Relaxed surfaces of Mg2AlTaO6 (R3)

Miller indices refer to the conventional cell with roughly a = 5.0 Å, c = 13.8 Å. A slab's termination, or an adsorbate's site, needn't be the most stable one. Unless it was free, the lattice is the bulk crystal's, which may come from another functional.

A (11-20) slab (5 Al, 10 Mg, 30 O and 5 Ta atoms), relaxed in r2SCAN with the first 16 atoms held:
50
Lattice="5.4665 0 0 0.8084 7.3954 0 0 0 26.9836" pbc="T T F"
O 1.254 4.384 11.66
O 5.329 6.592 11.743
O 2.849 1.851 11.964
O 0.312 1.771 12.496
O 4.065 4.492 12.59
O 2.636 6.761 12.805
Al 1.744 1.098 13.471
Mg 4.203 2.647 13.471
Mg 2.106 4.769 13.471
Ta 4.525 6.293 13.471
O 3.583 0.686 14.183
O 2.192 2.894 14.266
O 5.986 5.549 14.488
O 3.449 5.469 15.019
O 0.927 0.795 15.113
O 4.965 3.063 15.328
O 0.69 2.403 7.605
O 3.614 4.443 7.603
O 2.497 6.913 7.723
Mg 1.59 4.142 8.096
Mg 4.353 2.666 8.383
Al 1.651 1.165 8.456
Ta 4.045 6.077 8.467
O 3.589 0.715 8.804
O 5.815 5.433 9.202
O 2.379 2.84 9.396
O 0.863 0.799 10.07
O 3.395 5.595 10.141
O 4.968 3.075 10.292
Mg 4.352 1.076 10.798
Ta 1.377 2.586 10.984
Al 4.901 4.786 10.959
Mg 1.774 6.371 10.969
Mg 4.488 1.07 15.938
Ta 1.395 2.607 15.996
Al 4.876 4.785 15.992
Mg 1.913 6.337 16.075
O 1.234 4.396 16.699
O 5.391 6.624 16.752
O 2.896 1.784 16.884
O 0.369 1.774 17.572
O 4.022 4.538 17.646
O 2.602 6.744 18.153
Al 1.962 1.249 18.47
Mg 4.159 2.647 18.476
Ta 4.632 6.347 18.458
Mg 1.896 4.65 18.63
O 3.669 0.699 19.146
O 2.273 2.848 19.195
O 5.787 5.457 19.53

A (11-20) slab (7 Al, 14 Mg, 42 O and 7 Ta atoms), relaxed in r2SCAN with the first 24 atoms held:
70
Lattice="5.4665 0 0 0.8084 7.3954 0 0 0 32.0297" pbc="T T F"
Al 1.744 1.098 13.471
Mg 4.203 2.647 13.471
Mg 2.106 4.769 13.471
Ta 4.525 6.293 13.471
O 3.583 0.686 14.183
O 2.192 2.894 14.266
O 5.986 5.549 14.488
O 3.449 5.469 15.019
O 0.927 0.795 15.113
O 4.965 3.063 15.328
Mg 4.435 1.072 15.994
Ta 1.387 2.595 15.994
Al 4.881 4.796 15.994
Mg 1.874 6.345 15.994
O 1.254 4.384 16.706
O 5.329 6.592 16.789
O 2.849 1.851 17.011
O 0.312 1.771 17.542
O 4.065 4.492 17.636
O 2.636 6.761 17.851
Al 1.744 1.098 18.517
Mg 4.203 2.647 18.517
Mg 2.106 4.769 18.517
Ta 4.525 6.293 18.517
O 0.674 2.417 7.626
O 3.571 4.446 7.601
O 2.46 6.931 7.728
Mg 1.564 4.15 8.116
Mg 4.333 2.681 8.389
Al 1.633 1.18 8.476
Ta 4.007 6.083 8.455
O 3.556 0.733 8.799
O 5.773 5.435 9.173
O 2.36 2.86 9.435
O 0.845 0.822 10.091
O 3.358 5.601 10.129
O 4.953 3.079 10.309
Mg 4.322 1.08 10.779
Al 4.877 4.808 10.944
Ta 1.358 2.606 11.018
Mg 1.758 6.396 10.986
O 1.212 4.439 11.643
O 5.287 6.606 11.689
O 2.839 1.813 11.986
O 0.31 1.78 12.541
O 4.056 4.498 12.589
O 2.623 6.755 12.822
O 3.596 0.69 19.206
O 2.193 2.9 19.309
O 5.978 5.54 19.531
O 3.454 5.482 20.091
O 0.946 0.785 20.168
O 4.977 3.051 20.374
Mg 4.499 1.064 20.978
Ta 1.407 2.605 21.046
Al 4.884 4.78 21.039
Mg 1.922 6.336 21.136
O 1.241 4.392 21.747
O 5.406 6.623 21.802
O 2.91 1.78 21.928
O 0.382 1.771 22.619
O 4.036 4.533 22.697
O 2.615 6.741 23.204
Al 1.975 1.245 23.517
Mg 4.173 2.642 23.524
Ta 4.646 6.344 23.506
Mg 1.909 4.645 23.68
O 3.682 0.696 24.192
O 2.285 2.842 24.241
O 5.801 5.455 24.58
